Relaxed structures from a DFT study of one H2 molecule in hydrogenated amorphous silicon carbonitride (SiCN:H) with 21% H (modelled as Si46N32C26H28)

They can include metastable forms, forms that only their symmetry keeps from distorting, and reference structures, such as a clean host or a free molecule. Many lattices were held, and may come from another functional. Learned potentials proposed many of the starting structures, and made any amorphous part.

A cell of the film with one added H2 (26 C, 30 H, 32 N and 46 Si atoms), relaxed in r2SCAN+rVV10:
134
Lattice="11.2932 -0.0652 0.0186 -0.0687 11.1147 0.2766 0.0202 0.2723 11.0325" pbc="T T T"
N 8.825 1.57 0.202
C 5.491 1.438 0.427
N 8.256 5.834 0.434
Si 1.472 2.763 0.489
N 2.675 10.989 0.537
Si 6.938 9.152 0.623
C 5.251 9.831 0.726
Si 9.903 2.865 0.801
C 4.563 4.489 0.835
Si 2.94 5.461 0.907
N 11.083 10.872 0.896
H 10.841 7.318 0.991
N 11.213 6.395 1.207
Si 4.333 8.242 1.161
H 9.195 8.956 1.286
C 8.533 9.84 1.32
C 6.006 7.344 1.404
N 0.106 2.332 1.504
Si 4.579 2.736 1.503
C 2.823 2.254 1.586
Si 5.733 0.118 1.77
Si 2.798 0.457 1.93
Si 5.646 5.391 1.929
H 10.597 4.282 2.131
Si 8.378 5.364 2.116
Si 0.022 0.683 2.164
C 9.589 3.932 2.287
N 6.997 4.389 2.321
H 2.494 2.751 2.509
N 7.058 0.353 2.689
N 3.529 8.334 2.717
C 2.264 5.758 2.822
Si 0.402 6.242 2.815
N 1.443 0.119 2.933
Si 8.442 10.712 3.031
N 8.052 6.848 3.087
C 4.207 11.124 3.135
C 5.07 2.753 3.335
Si 6.33 7.348 3.281
C 9.934 0.742 3.358
H 11.216 4.924 3.38
C 5.04 5.996 3.502
Si 6.849 3.255 3.64
Si 9.79 2.63 3.662
Si 3.48 6.886 3.669
H 1.783 3.205 3.941
Si 4.126 9.473 3.857
C 10.756 7.314 4.062
H 11.208 8.314 4.139
N 5.793 8.812 4.124
Si 4.611 1.169 4.276
N 8.215 2.562 4.311
Si 2.199 4.567 4.31
Si 4.84 4.353 4.352
Si 8.89 7.621 4.38
C 8.586 9.56 4.612
Si 1.789 11.042 4.916
N 6.351 4.187 4.974
N 2.86 9.658 5.085
Si 6.769 9.797 5.212
C 3.013 1.242 5.301
C 5.914 0.305 5.36
H 2.599 2.237 5.428
N 10.515 3.034 5.358
N 1.08 5.206 5.358
Si 9.712 10.983 5.355
N 3.568 4.469 5.452
N 3.457 7.151 5.462
H 6.721 1.014 5.566
Si 0.06 6.583 5.597
N 7.939 6.793 5.666
Si 8.861 2.649 5.909
H 0.279 0.966 6.007
Si 7.067 5.255 5.985
C 0.211 11.018 5.971
H 3.255 0.89 6.317
Si 2.612 8.436 6.279
N 8.925 0.893 6.398
Si 0.261 4.118 6.401
H 7.683 7.479 6.384
N 8.183 4.088 6.582
Si 3.901 5.849 6.56
C 0.886 7.887 6.576
H 6.757 9.155 6.562
H 5.378 11.219 6.616
H 0.128 8.643 6.785
H 0.378 10.478 6.91
N 5.689 5.75 7.022
C 10.685 5.546 7.104
Si 9.241 4.694 7.734
H 9.265 8.843 7.789
N 1.174 3.618 7.947
Si 0.818 6.572 7.872
H 9.364 8.109 7.904
H 6.845 7.831 8.023
Si 8.878 1.088 8.133
C 2.69 6.029 8.087
C 3.18 8.852 8.083
H 4.28 8.89 8.181
C 9.675 2.797 8.325
Si 6.613 6.418 8.324
H 2.837 9.876 8.3
H 4.548 3.381 8.356
H 6.488 0.999 8.53
N 8.213 5.696 8.689
N 7.345 1.229 9.029
Si 2.51 4.433 8.97
H 4.323 0.395 9.149
H 9.04 2.925 9.205
Si 11.29 3.048 9.155
N 4.176 3.81 9.208
H 10.437 10.603 9.194
Si 2.577 7.533 9.349
N 9.601 11.092 9.508
C 0.676 7.206 9.566
H 8.126 8.817 9.613
H 1.061 10.646 9.608
H 0.005 8.068 9.671
N 5.901 6.208 9.855
N 1.065 2.09 10.094
Si 5.416 4.557 10.227
Si 8.44 4.931 10.223
N 7.035 3.809 10.32
N 7.394 8.558 10.261
C 10.3 4.348 10.406
Si 1.213 0.412 10.52
Si 4.414 0.354 10.634
Si 7.171 2.105 10.557
H 4.351 7 10.55
C 1.791 4.75 10.82
Si 0.247 5.813 10.763
Si 6.961 7.073 10.945
Si 9.56 0.22 10.979
C 3.42 7.381 11.021

A cell of the film with one added H2 (26 C, 30 H, 32 N and 46 Si atoms), relaxed in r2SCAN+rVV10:
134
Lattice="11.2932 -0.0652 0.0186 -0.0687 11.1147 0.2766 0.0202 0.2723 11.0325" pbc="T T T"
N 8.827 1.57 0.204
C 5.488 1.441 0.428
N 8.257 5.836 0.433
Si 1.472 2.767 0.492
N 2.676 10.993 0.536
Si 6.939 9.155 0.618
C 5.252 9.834 0.719
Si 9.902 2.865 0.803
C 4.56 4.494 0.839
Si 2.937 5.465 0.907
N 11.084 10.874 0.895
H 10.829 7.317 0.996
N 11.205 6.396 1.209
Si 4.331 8.246 1.155
H 9.195 8.955 1.284
C 8.534 9.839 1.318
C 6.007 7.349 1.398
N 0.106 2.334 1.507
Si 4.579 2.74 1.506
C 2.823 2.258 1.588
Si 5.733 0.119 1.765
Si 2.799 0.46 1.929
Si 5.645 5.396 1.926
H 10.594 4.282 2.135
Si 8.377 5.364 2.115
Si 0.021 0.685 2.164
C 9.586 3.932 2.289
N 6.995 4.389 2.31
H 2.494 2.751 2.513
N 7.061 0.358 2.678
N 3.526 8.338 2.712
C 2.261 5.76 2.822
Si 0.401 6.241 2.814
N 1.443 0.121 2.931
Si 8.442 10.714 3.028
N 8.047 6.844 3.091
C 4.208 11.124 3.132
C 5.073 2.755 3.341
Si 6.327 7.35 3.272
C 9.932 0.742 3.358
H 11.218 4.921 3.38
C 5.035 6.003 3.495
Si 6.853 3.261 3.634
Si 9.788 2.629 3.663
Si 3.475 6.89 3.666
H 1.79 3.204 3.947
Si 4.125 9.474 3.855
C 10.758 7.312 4.058
H 11.214 8.311 4.137
N 5.792 8.807 4.117
Si 4.618 1.163 4.274
N 8.211 2.561 4.312
Si 4.845 4.364 4.348
Si 2.202 4.569 4.311
Si 8.894 7.623 4.375
C 8.588 9.559 4.609
Si 1.789 11.045 4.912
N 6.365 4.219 4.953
N 2.854 9.658 5.081
Si 6.771 9.778 5.209
C 5.924 0.282 5.343
C 3.021 1.236 5.303
H 2.619 2.235 5.444
N 10.512 3.034 5.358
N 3.573 4.476 5.449
N 1.081 5.205 5.359
Si 9.71 10.984 5.355
H 6.734 0.986 5.546
N 3.449 7.154 5.461
Si 0.053 6.577 5.596
N 7.969 6.798 5.674
Si 8.859 2.648 5.91
H 0.278 0.971 6.002
Si 7.08 5.27 5.982
C 0.211 11.023 5.968
H 3.261 0.867 6.313
Si 2.6 8.439 6.277
N 8.922 0.893 6.399
Si 0.261 4.116 6.402
H 7.766 7.466 6.425
N 8.176 4.083 6.587
Si 3.9 5.853 6.559
C 0.869 7.888 6.579
H 6.759 9.14 6.56
H 5.392 11.201 6.602
H 0.103 8.639 6.79
H 5.631 2.805 6.926
H 0.382 10.485 6.908
N 5.693 5.754 7.018
H 5.194 2.223 7.1
C 10.681 5.538 7.104
Si 9.239 4.687 7.737
Si 0.809 6.57 7.872
N 1.174 3.618 7.95
H 6.864 7.827 8.021
Si 8.881 1.079 8.136
C 2.684 6.033 8.087
C 3.169 8.857 8.08
H 4.27 8.893 8.175
C 9.674 2.791 8.328
Si 6.616 6.416 8.325
H 2.828 9.881 8.298
H 4.53 3.372 8.389
H 6.498 0.962 8.556
N 8.211 5.689 8.69
N 7.354 1.213 9.044
Si 2.504 4.441 8.977
H 4.323 0.403 9.147
H 9.039 2.92 9.208
Si 11.288 3.048 9.157
N 4.162 3.822 9.229
H 10.462 10.619 9.196
Si 2.569 7.537 9.347
N 9.607 11.079 9.504
C 0.667 7.206 9.565
H 8.136 8.821 9.613
H 1.062 10.652 9.607
H -0.008 8.066 9.666
N 5.901 6.211 9.855
N 1.065 2.094 10.098
Si 5.411 4.56 10.233
Si 8.437 4.929 10.224
N 7.031 3.808 10.321
N 7.399 8.56 10.255
C 10.297 4.347 10.407
Si 1.214 0.415 10.521
H 4.346 7.002 10.546
Si 4.413 0.36 10.632
Si 7.172 2.103 10.561
C 1.784 4.756 10.824
Si 0.24 5.815 10.765
Si 6.964 7.075 10.941
Si 9.561 0.219 10.977
C 3.417 7.384 11.018

A cell of the film with one added H2 (26 C, 30 H, 32 N and 46 Si atoms), relaxed in r2SCAN+rVV10:
134
Lattice="11.2932 -0.0652 0.0186 -0.0687 11.1147 0.2766 0.0202 0.2723 11.0325" pbc="T T T"
N 8.821 1.57 0.199
C 5.491 1.44 0.428
N 8.252 5.828 0.431
Si 1.475 2.767 0.486
N 2.677 10.997 0.539
Si 6.943 9.151 0.622
C 5.256 9.834 0.722
Si 9.899 2.863 0.798
C 4.564 4.494 0.832
Si 2.939 5.464 0.904
N 11.078 10.896 0.892
H 10.858 7.28 0.992
N 11.152 6.332 1.215
Si 4.344 8.244 1.158
H 9.202 8.955 1.282
C 8.539 9.838 1.319
C 6.012 7.348 1.401
N 0.109 2.342 1.501
Si 4.582 2.741 1.502
C 2.827 2.263 1.584
H 0.775 8.956 1.649
Si 5.736 0.119 1.769
Si 2.802 0.468 1.932
Si 5.647 5.395 1.928
H 1.407 8.62 1.864
H 10.589 4.271 2.136
Si 8.38 5.364 2.113
Si 0.023 0.7 2.166
C 9.581 3.925 2.287
N 6.996 4.391 2.32
H 2.497 2.76 2.506
N 7.062 0.349 2.686
N 3.552 8.335 2.72
C 2.261 5.768 2.82
Si 0.39 6.218 2.814
N 1.445 0.141 2.936
Si 8.446 10.71 3.03
N 8.049 6.846 3.088
C 4.21 11.126 3.136
C 5.071 2.757 3.336
Si 6.33 7.351 3.281
C 9.934 0.744 3.357
H 11.239 4.888 3.382
C 5.039 5.999 3.5
Si 6.85 3.259 3.64
Si 9.783 2.628 3.664
Si 3.481 6.888 3.671
H 1.789 3.21 3.94
Si 4.133 9.477 3.863
C 10.75 7.291 4.061
H 11.21 8.289 4.123
N 5.798 8.814 4.131
Si 4.615 1.171 4.277
N 8.21 2.559 4.316
Si 2.199 4.574 4.31
Si 4.841 4.357 4.352
Si 8.891 7.617 4.379
C 8.593 9.558 4.612
Si 1.79 11.051 4.915
N 6.352 4.195 4.972
N 2.853 9.659 5.081
Si 6.777 9.798 5.216
C 3.019 1.245 5.304
C 5.919 0.306 5.359
H 2.607 2.241 5.431
N 10.513 3.034 5.357
N 1.082 5.207 5.363
Si 9.715 10.983 5.354
N 3.569 4.476 5.452
N 3.448 7.155 5.463
H 6.725 1.016 5.563
Si 0.052 6.576 5.602
N 7.95 6.794 5.67
Si 8.86 2.647 5.913
H 0.279 0.973 6.006
Si 7.069 5.259 5.987
C 0.214 11.025 5.971
H 3.26 0.892 6.32
Si 2.597 8.44 6.279
N 8.924 0.889 6.394
Si 0.261 4.115 6.401
H 7.722 7.472 6.405
N 8.18 4.086 6.584
Si 3.899 5.855 6.561
C 0.867 7.889 6.583
H 6.768 9.162 6.569
H 5.383 11.223 6.617
H 0.1 8.641 6.792
H 0.384 10.485 6.909
N 5.689 5.759 7.02
C 10.684 5.538 7.109
Si 9.239 4.69 7.735
N 1.175 3.614 7.945
Si 0.807 6.572 7.879
H 6.865 7.832 8.02
Si 8.876 1.077 8.129
C 2.684 6.033 8.089
C 3.165 8.856 8.083
H 4.266 8.892 8.179
C 9.674 2.786 8.318
Si 6.617 6.421 8.323
H 2.825 9.88 8.301
H 4.547 3.38 8.355
H 6.487 0.983 8.532
N 8.21 5.691 8.689
N 7.344 1.224 9.027
Si 2.507 4.434 8.967
H 4.322 0.399 9.15
Si 11.287 3.043 9.15
H 9.039 2.916 9.197
N 4.174 3.813 9.205
H 10.447 10.61 9.194
Si 2.568 7.536 9.352
N 9.597 11.079 9.504
C 0.666 7.201 9.578
H 8.133 8.821 9.611
H 1.059 10.646 9.614
H -0.012 8.059 9.678
N 5.899 6.213 9.852
N 1.07 2.094 10.09
Si 5.414 4.56 10.223
Si 8.437 4.926 10.22
N 7.03 3.807 10.315
N 7.401 8.558 10.258
C 10.294 4.336 10.397
Si 1.216 0.42 10.52
H 4.348 7.003 10.548
Si 4.415 0.358 10.634
Si 7.168 2.103 10.553
C 1.79 4.75 10.816
Si 0.234 5.794 10.762
Si 6.964 7.073 10.941
Si 9.557 0.223 10.975
C 3.419 7.386 11.023

A cell of the film with one added H2 (26 C, 30 H, 32 N and 46 Si atoms), relaxed in r2SCAN+rVV10:
134
Lattice="11.2932 -0.0652 0.0186 -0.0687 11.1147 0.2766 0.0202 0.2723 11.0325" pbc="T T T"
N 8.825 1.573 0.208
C 5.489 1.443 0.43
N 8.262 5.831 0.439
Si 1.473 2.765 0.49
N 2.672 10.99 0.544
Si 6.943 9.148 0.633
C 5.252 9.833 0.707
Si 9.904 2.866 0.805
C 4.562 4.495 0.833
Si 2.938 5.464 0.903
N 11.081 10.876 0.898
H 10.835 7.312 0.991
N 11.214 6.392 1.204
Si 4.328 8.246 1.151
H 9.2 8.959 1.289
C 8.536 9.841 1.324
C 6.003 7.35 1.399
N 0.108 2.335 1.507
Si 4.579 2.741 1.503
C 2.824 2.259 1.586
Si 5.733 0.118 1.764
Si 2.796 0.462 1.932
Si 5.642 5.394 1.929
H 10.592 4.284 2.137
Si 8.375 5.363 2.12
Si 0.021 0.687 2.166
C 9.585 3.931 2.291
N 6.993 4.391 2.32
H 2.494 2.756 2.509
N 7.057 0.348 2.685
N 3.525 8.337 2.709
C 2.264 5.759 2.82
Si 0.403 6.236 2.811
N 1.442 0.126 2.935
Si 8.445 10.714 3.031
N 8.045 6.849 3.086
C 4.207 11.124 3.131
C 5.069 2.758 3.337
Si 6.325 7.351 3.275
C 9.933 0.744 3.36
H 11.228 4.913 3.373
C 5.035 6.001 3.5
Si 6.847 3.259 3.64
Si 9.787 2.629 3.664
Si 3.474 6.89 3.664
H 1.793 3.204 3.942
Si 4.12 9.474 3.853
C 10.752 7.303 4.053
H 11.21 8.301 4.135
N 5.789 8.816 4.11
Si 4.614 1.169 4.271
N 8.21 2.56 4.31
Si 2.202 4.569 4.31
Si 4.841 4.36 4.354
Si 8.89 7.621 4.375
C 8.589 9.56 4.607
Si 1.787 11.047 4.916
N 6.354 4.199 4.971
N 2.85 9.657 5.08
Si 6.77 9.792 5.2
C 5.919 0.302 5.348
C 3.018 1.24 5.301
H 2.61 2.237 5.435
N 10.511 3.03 5.357
N 1.078 5.201 5.356
Si 9.711 10.985 5.357
N 3.57 4.474 5.455
N 3.443 7.154 5.459
H 6.725 1.009 5.561
Si 0.045 6.57 5.592
N 7.959 6.792 5.669
Si 8.856 2.646 5.908
H 0.278 0.968 6.015
Si 7.073 5.26 5.987
C 0.211 11.022 5.974
H 3.263 0.883 6.315
Si 2.586 8.436 6.272
N 8.92 0.894 6.4
Si 0.261 4.111 6.399
H 7.729 7.471 6.402
H 6.758 9.125 6.53
N 8.178 4.081 6.588
Si 3.9 5.857 6.56
C 0.857 7.882 6.571
H 5.372 11.226 6.601
H 0.09 8.631 6.788
H 0.38 10.476 6.909
N 5.694 5.765 7.021
C 10.681 5.531 7.101
Si 9.24 4.683 7.738
N 1.177 3.613 7.946
Si 0.806 6.565 7.867
H 6.886 7.83 8.022
Si 8.878 1.087 8.136
C 2.683 6.031 8.084
C 3.143 8.847 8.075
H 4.241 8.862 8.166
C 9.678 2.792 8.33
Si 6.626 6.422 8.325
H 2.821 9.876 8.296
H 5.763 10.171 8.286
H 4.553 3.382 8.358
H 6.5 0.963 8.561
N 8.216 5.688 8.693
H 6.159 9.829 8.815
N 7.352 1.252 9.034
Si 2.511 4.435 8.966
Si 0.001 3.111 9.138
H 4.282 0.444 9.156
H 9.05 2.916 9.216
N 4.18 3.818 9.205
H 10.446 10.614 9.198
Si 2.558 7.533 9.346
N 9.595 11.081 9.508
C 0.661 7.199 9.56
H 1.058 10.647 9.612
H -0.015 8.058 9.663
H 8.209 8.795 9.675
N 5.907 6.219 9.854
N 1.067 2.09 10.097
Si 5.417 4.565 10.226
Si 8.443 4.929 10.227
N 7.034 3.816 10.329
N 7.431 8.552 10.277
C 10.301 4.344 10.409
Si 1.212 0.412 10.525
H 4.343 7.004 10.54
Si 4.406 0.367 10.634
Si 7.171 2.112 10.562
C 1.79 4.751 10.816
Si 0.243 5.809 10.761
Si 9.557 0.222 10.98
Si 6.969 7.07 10.951
C 3.413 7.384 11.014

A cell of the film with one added H2 (26 C, 30 H, 32 N and 46 Si atoms), relaxed in r2SCAN+rVV10:
134
Lattice="11.2932 -0.0652 0.0186 -0.0687 11.1147 0.2766 0.0202 0.2723 11.0325" pbc="T T T"
N 8.806 1.538 0.203
C 5.475 1.402 0.423
N 8.241 5.803 0.431
Si 1.448 2.731 0.496
N 2.66 10.959 0.519
Si 6.924 9.115 0.62
C 5.24 9.792 0.725
Si 9.883 2.832 0.805
C 4.545 4.457 0.83
Si 2.922 5.428 0.906
N 11.058 10.84 0.905
H 10.831 7.29 0.993
N 11.193 6.363 1.208
Si 4.318 8.207 1.157
H 9.181 8.923 1.284
C 8.516 9.803 1.32
C 5.99 7.308 1.399
N 0.086 2.303 1.519
Si 4.563 2.703 1.494
C 2.807 2.219 1.583
Si 5.722 0.08 1.761
Si 2.783 0.42 1.916
Si 5.629 5.36 1.924
H 10.579 4.252 2.13
Si 8.362 5.336 2.114
Si 0.003 0.649 2.167
C 9.571 3.903 2.288
N 6.982 4.36 2.314
H 2.482 2.708 2.511
N 7.043 0.32 2.683
N 3.512 8.299 2.713
C 2.247 5.724 2.821
Si 0.385 6.208 2.815
N 1.428 0.076 2.918
Si 8.426 10.678 3.032
N 8.033 6.816 3.088
C 4.194 11.084 3.119
C 5.06 2.725 3.323
Si 6.312 7.316 3.276
C 9.916 0.708 3.361
H 11.201 4.889 3.38
C 5.021 5.965 3.497
Si 6.837 3.227 3.632
Si 9.777 2.597 3.659
Si 3.461 6.852 3.666
H 1.766 3.171 3.942
Si 4.111 9.439 3.852
C 10.74 7.279 4.061
H 11.195 8.278 4.139
N 5.777 8.778 4.121
Si 4.605 1.136 4.247
N 8.199 2.531 4.306
Si 4.825 4.321 4.347
Si 2.183 4.533 4.309
Si 8.875 7.589 4.379
C 8.57 9.527 4.614
Si 1.777 11.011 4.899
N 6.338 4.161 4.966
N 2.842 9.623 5.079
Si 6.752 9.762 5.211
C 5.903 0.276 5.342
C 3.013 1.207 5.255
H 2.608 2.199 5.433
N 10.499 3.001 5.356
N 3.554 4.435 5.45
N 1.066 5.172 5.36
Si 9.698 10.951 5.356
H 6.714 0.984 5.535
N 3.432 7.116 5.46
Si 0.038 6.546 5.597
N 7.937 6.76 5.669
Si 8.843 2.616 5.904
H 0.269 0.941 5.993
Si 7.053 5.224 5.982
C 0.203 10.991 5.962
H 3.288 0.825 6.244
Si 2.587 8.404 6.275
N 8.91 0.862 6.397
Si 0.244 4.083 6.4
H 7.711 7.435 6.407
N 8.165 4.052 6.58
Si 3.883 5.816 6.558
C 0.856 7.855 6.58
H 6.733 9.125 6.563
H 5.369 11.207 6.603
H 0.091 8.607 6.793
H 0.377 10.457 6.903
N 5.674 5.723 7.018
C 10.667 5.505 7.105
Si 9.222 4.657 7.734
Si 0.794 6.537 7.873
H 2.486 0.724 8.007
H 2.173 1.401 8.023
N 1.155 3.582 7.956
H 6.848 7.797 8.018
Si 8.861 1.052 8.133
C 2.668 5.996 8.087
C 3.16 8.813 8.079
H 4.261 8.847 8.174
C 9.653 2.763 8.329
Si 6.601 6.385 8.321
H 2.821 9.836 8.302
H 4.525 3.347 8.355
H 6.472 0.951 8.536
N 8.195 5.657 8.688
N 7.329 1.195 9.028
Si 2.49 4.405 8.975
H 4.365 0.329 9.146
H 9.016 2.891 9.207
Si 11.261 3.022 9.167
N 4.155 3.777 9.207
H 10.43 10.582 9.197
Si 2.556 7.499 9.348
N 9.581 11.052 9.507
C 0.653 7.172 9.566
H 8.121 8.785 9.614
H 0.999 10.579 9.643
H -0.02 8.033 9.668
N 5.885 6.177 9.85
N 1.021 2.058 10.111
Si 5.398 4.525 10.223
Si 8.422 4.897 10.223
N 7.016 3.776 10.32
N 7.383 8.525 10.255
C 10.28 4.316 10.41
Si 1.184 0.374 10.526
H 4.332 6.966 10.546
Si 4.407 0.314 10.628
Si 7.153 2.071 10.555
C 1.77 4.717 10.822
Si 0.226 5.781 10.765
Si 6.947 7.04 10.94
C 3.402 7.347 11.019
Si 9.471 11.301 11.256

A cell of the film with one added H2 (26 C, 30 H, 32 N and 46 Si atoms), relaxed in r2SCAN+rVV10:
134
Lattice="11.2786 -0.0256 -0.1867 -0.0251 11.1966 0.0234 -0.1869 0.023 10.8884" pbc="T T T"
N 6.585 1.047 0.201
Si 1.9 2.657 0.223
H 0.136 6.115 0.194
Si 4.717 0.859 0.317
Si 3.653 5.735 0.267
Si 7.074 5.441 0.483
H 2.431 8.002 0.512
C 0.85 1.122 0.617
Si 0.451 4.714 0.579
C 3.467 7.679 0.698
H 1.543 0.307 0.899
Si 9.102 2.97 0.915
N 7.676 3.905 1.006
C 2.302 4.429 1.016
Si 6.965 8.326 1.032
N 7.685 9.935 1.008
H 5.188 4.143 1.051
C 5.262 5.25 1.119
N 10.447 4.02 1.393
N 7.801 6.827 1.411
H 10.543 10.36 1.378
Si 10.738 0.624 1.605
H 4.544 0.962 1.773
H 7.132 3.627 1.82
Si 7.512 0.214 1.861
C 8.968 1.379 1.95
H 0.468 8.126 2.052
N 5.775 8.516 2.252
H 2.571 1.287 2.356
H 1.016 7.766 2.409
Si 4.07 8.218 2.405
Si 2.637 3.932 2.785
Si 5.192 5.475 2.991
C 2.728 2.077 3.082
Si 10.503 4.506 3.051
Si 8.136 6.41 3.099
H 9.45 8.991 3.292
N 9.866 6.092 3.392
N 3.393 9.579 3.383
C -0.036 1.036 3.5
N 6.951 5.128 3.477
N 4.173 6.886 3.468
H 3.66 1.883 3.609
Si 9.578 1.78 3.699
C 1.005 4.167 3.743
N 4.083 4.348 3.686
C 6.743 10.801 3.669
Si 6.566 8.854 3.77
N 9.331 3.499 3.888
Si 1.179 2.271 4.06
C 10.041 8.999 4.22
Si 4.755 10.429 4.298
H 7.078 2.735 4.467
C 7.621 7.521 4.48
Si 10.762 10.737 4.523
Si 7.781 4.019 4.585
Si 10.596 7.204 4.566
Si 2.545 9.624 5.02
H 5.522 2.95 5.122
Si 4.315 7.414 5.115
C 5.389 8.914 5.124
C 9.411 0.709 5.209
N 0.907 6.848 5.17
Si 1.191 5.144 5.286
Si 7.695 0.03 5.359
H 5.912 1.221 5.359
H 10.548 3.761 5.432
Si 4.203 4.637 5.415
C 3.633 11.161 5.535
Si 8.808 8.418 5.584
N 5.175 6.021 5.698
C 0.961 10.408 5.679
N 1.339 2.118 5.765
H 4.098 2.435 5.904
C 4.945 3.132 6.034
Si 6.829 6.394 5.964
Si 2.045 0.626 6.105
N 6.596 1.098 6.104
C 11.109 4.415 6.116
N 2.713 5.012 6.119
C 2.963 8.152 6.125
N 9.785 7.059 6.181
C 7.864 4.879 6.324
C 7.912 9.754 6.524
Si 6.236 9.024 6.708
Si 9.685 5.373 6.806
Si 1.435 7.436 6.799
H 3.565 8.574 6.941
Si 9.78 1.013 7.032
Si 0.71 3.027 7.083
Si 5.906 2.179 7.276
N 6.688 7.469 7.334
Si 3.99 11 7.334
H 8.451 1.268 7.557
Si 0.626 10.24 7.558
N 5.094 9.77 7.702
N 10.76 2.188 7.778
N 0.659 8.577 7.836
N 10.264 10.713 7.808
C 2.181 0.17 7.937
Si 2.632 4.978 7.895
N 1.395 6.155 7.973
C 4.646 1.281 8.183
C 2.148 3.258 8.194
Si 8.68 10.024 8.21
Si 7.737 4.391 8.258
H -0.158 8.206 8.321
N 9.463 4.586 8.422
N 6.993 2.796 8.491
H 5.38 9.844 8.665
Si 2.973 1.707 8.755
H 4.358 6.37 8.929
H 1.145 6.521 8.888
H 5.145 0.786 9.014
Si 7.218 7.48 8.984
N 8.722 8.443 8.968
Si 10.212 3.166 9.104
H 1.607 3.555 9.102
H 3.466 8.603 9.127
H 5.995 5.689 9.245
N 7.633 11.082 9.235
H 4.55 4.641 9.324
C 3.822 5.465 9.258
C 7.068 5.677 9.485
Si 7.543 1.592 9.696
H 9.178 8.466 9.885
N 9.045 2.391 10.165
N 0.332 3.559 10.231
C 6.141 8.415 10.183
Si 4.292 8.751 10.343
H 0.363 0.894 10.469
N 3.189 1.856 10.501
Si 6.538 10.368 10.464
N 4.703 10.452 10.665

A cell of the film with one added H2 (26 C, 30 H, 32 N and 46 Si atoms), relaxed in r2SCAN+rVV10:
134
Lattice="11.2786 -0.0256 -0.1867 -0.0251 11.1966 0.0234 -0.1869 0.023 10.8884" pbc="T T T"
N 6.582 1.046 0.197
Si 1.896 2.654 0.221
H 0.144 6.121 0.219
H 0.264 9.123 0.152
Si 4.713 0.859 0.317
Si 3.649 5.731 0.269
Si 7.07 5.44 0.478
H 2.418 7.991 0.533
C 0.843 1.12 0.617
Si 0.451 4.713 0.583
C 3.457 7.673 0.705
H 1.535 0.306 0.901
Si 9.099 2.97 0.912
N 7.674 3.906 1.002
C 2.302 4.423 1.016
Si 6.96 8.327 1.027
N 7.681 9.935 1.003
H 5.188 4.14 1.05
C 5.259 5.247 1.118
N 10.446 4.015 1.392
N 7.796 6.827 1.404
H 10.53 10.367 1.408
Si 10.733 0.631 1.609
H 4.544 0.967 1.773
H 7.135 3.635 1.822
Si 7.509 0.214 1.856
C 8.962 1.382 1.949
N 5.771 8.515 2.249
H 2.568 1.284 2.357
Si 4.066 8.214 2.407
Si 2.638 3.928 2.784
Si 10.503 4.505 3.048
Si 5.192 5.473 2.99
C 2.727 2.073 3.084
Si 8.136 6.411 3.091
H 9.452 8.992 3.282
N 9.871 6.096 3.378
N 3.39 9.576 3.381
C -0.04 1.045 3.501
N 6.952 5.128 3.474
N 4.176 6.883 3.469
H 3.659 1.879 3.609
Si 9.573 1.784 3.699
C 1.004 4.166 3.741
N 4.083 4.346 3.685
C 6.74 10.801 3.665
Si 6.564 8.854 3.765
N 9.329 3.503 3.887
Si 1.179 2.273 4.061
C 10.046 9 4.208
Si 4.754 10.428 4.295
H 7.079 2.735 4.466
C 7.622 7.521 4.473
Si 10.761 10.741 4.517
Si 7.78 4.021 4.583
Si 10.6 7.205 4.555
Si 2.543 9.623 5.018
H 5.526 2.953 5.122
Si 4.316 7.412 5.114
C 5.389 8.913 5.12
C 9.407 0.71 5.206
N 0.909 6.846 5.161
Si 1.191 5.142 5.282
Si 7.692 0.029 5.355
H 5.908 1.218 5.358
H 10.548 3.76 5.43
Si 4.203 4.636 5.414
C 3.633 11.159 5.535
Si 8.809 8.417 5.576
N 5.175 6.019 5.697
C 0.961 10.412 5.673
N 1.341 2.12 5.766
H 4.1 2.432 5.897
C 4.944 3.131 6.033
Si 6.828 6.394 5.96
Si 2.046 0.627 6.102
N 6.592 1.095 6.102
C 11.109 4.415 6.114
N 2.713 5.011 6.118
C 2.962 8.151 6.122
N 9.785 7.058 6.171
C 7.863 4.88 6.321
C 7.912 9.753 6.517
Si 6.236 9.024 6.703
Si 9.684 5.373 6.801
Si 1.435 7.433 6.79
H 3.563 8.573 6.94
Si 9.777 1.013 7.029
Si 0.708 3.027 7.083
Si 5.903 2.176 7.275
N 6.685 7.469 7.33
Si 3.989 10.997 7.334
Si 0.621 10.24 7.549
H 8.448 1.268 7.554
N 5.091 9.764 7.699
N 10.758 2.189 7.776
N 0.646 8.574 7.816
N 10.261 10.713 7.803
C 2.179 0.166 7.935
Si 2.63 4.977 7.894
N 1.393 6.156 7.968
H 11.092 8.178 8.088
C 4.643 1.279 8.183
C 2.147 3.257 8.194
Si 8.677 10.023 8.206
Si 7.734 4.392 8.255
N 9.46 4.587 8.418
N 6.991 2.796 8.487
H 5.37 9.816 8.665
Si 2.97 1.704 8.753
H 4.352 6.371 8.932
H 1.138 6.523 8.881
H 5.143 0.783 9.013
Si 7.211 7.479 8.981
N 8.715 8.44 8.961
Si 10.209 3.168 9.101
H 1.606 3.554 9.102
H 3.451 8.608 9.133
H 5.99 5.686 9.24
N 7.629 11.081 9.231
H 4.546 4.642 9.324
C 3.817 5.465 9.258
C 7.063 5.676 9.48
Si 7.541 1.591 9.692
H 9.189 8.453 9.869
N 9.042 2.391 10.163
N 0.329 3.562 10.229
C 6.131 8.414 10.18
Si 4.279 8.751 10.35
H 0.413 8.966 10.396
H 0.357 0.889 10.47
N 3.183 1.851 10.5
Si 6.532 10.368 10.46
N 4.697 10.452 10.668
